Crystal record: Cu4Hf2Se5S (Pm)

This crystal was derived from Cu2HfS3 (P21/m; itself a constructed crystal) by replacing 83.3% of the S by Se in an ordered pattern.

Method
Structure relaxed by r2SCAN in the program VASP. Also run on that structure: the hybrid HSE06 (VASP). Relaxed separately: PBEsol (GPAW).

Computing times, on virtual CPUs of a shared AMD EPYC server
Method | k-points | One run
r2SCAN (VASP) | 4×7×3 | not given
PBEsol (GPAW) | 4×7×3 | 4 min on 2 CPUs
B1WC (VASP) | 2×4×1 | not given
HSE06 (VASP) | 2×4×1 | not given
One run is the wall time to compute the 12-atom cell from scratch, at fixed geometry with those k-points, plus any analysis of its bands, orbitals and charges, which differs between methods.

The formation energy's elemental references include the S8 molecule. Optical values are for the mean permittivity over polarisations, from direct transitions, broadened by 0.1 eV or more, and lack excitons, local fields and phonons. They have a k-mesh of their own (6×10×4), which can leave them a few per cent off. For HSE06 they come from the transitions of r2SCAN, all moved by the difference between the direct gaps, which can jump by a few tenths of an eV where that gap changes its k-point or its bands. The onset of absorption is not the band gap. In tests on known crystals, it was typically 23% too low in PBEsol and 8% too low in r2SCAN, but 9% too high with the hybrid HSE06. In tests on transparent crystals, the index at 589 nm was typically 11% too high in PBEsol and 6% too high in r2SCAN, and 3 or 4% off with the hybrid HSE06.

Structure
The crystal is monoclinic (Pm). Its primitive cell in POSCAR format:
Cu4Hf2Se5S
1.0
6.3903 0 0.1001
0 3.7856 0
-0.4846 0 10.407
Se S Cu Hf
5 1 4 2
Direct
0.2267 0.75 0.6135
0.7624 0.25 0.3845
0.269 0.75 0.2455
0.7293 0.25 0.7601
0.2306 0.25 0.9488
0.7977 0.75 0.0587
0.0228 0.75 0.4099
0.9652 0.25 0.5902
0.6434 0.75 0.2494
0.3558 0.25 0.7375
0.0028 0.75 0.8268
0.9943 0.25 0.1751

Properties
Band gap (eV): r2SCAN gives 0.63, HSE06 gives 1.23, PBEsol gives 0.25
Formation energy (eV/atom): r2SCAN gives −0.876, PBEsol gives −0.744
Volume per atom (Å³): r2SCAN gives 21.00, PBEsol gives 20.15
Onset of strong absorption (10 per μm), in eV: r2SCAN gives 1.91, HSE06 gives 2.42, PBEsol gives 1.56
Reflectance at 589 nm (%): r2SCAN gives 38.1, HSE06 gives 31.4, PBEsol gives 40.9

In r2SCAN the gap is indirect; the valence edge is mainly Cu d and Se p; the conduction edge is mainly Hf d.

Stability
At 0 K, the machine-learned potential PET-MAD-S 1.6 finds no imaginary vibration in a supercell of 48 atoms.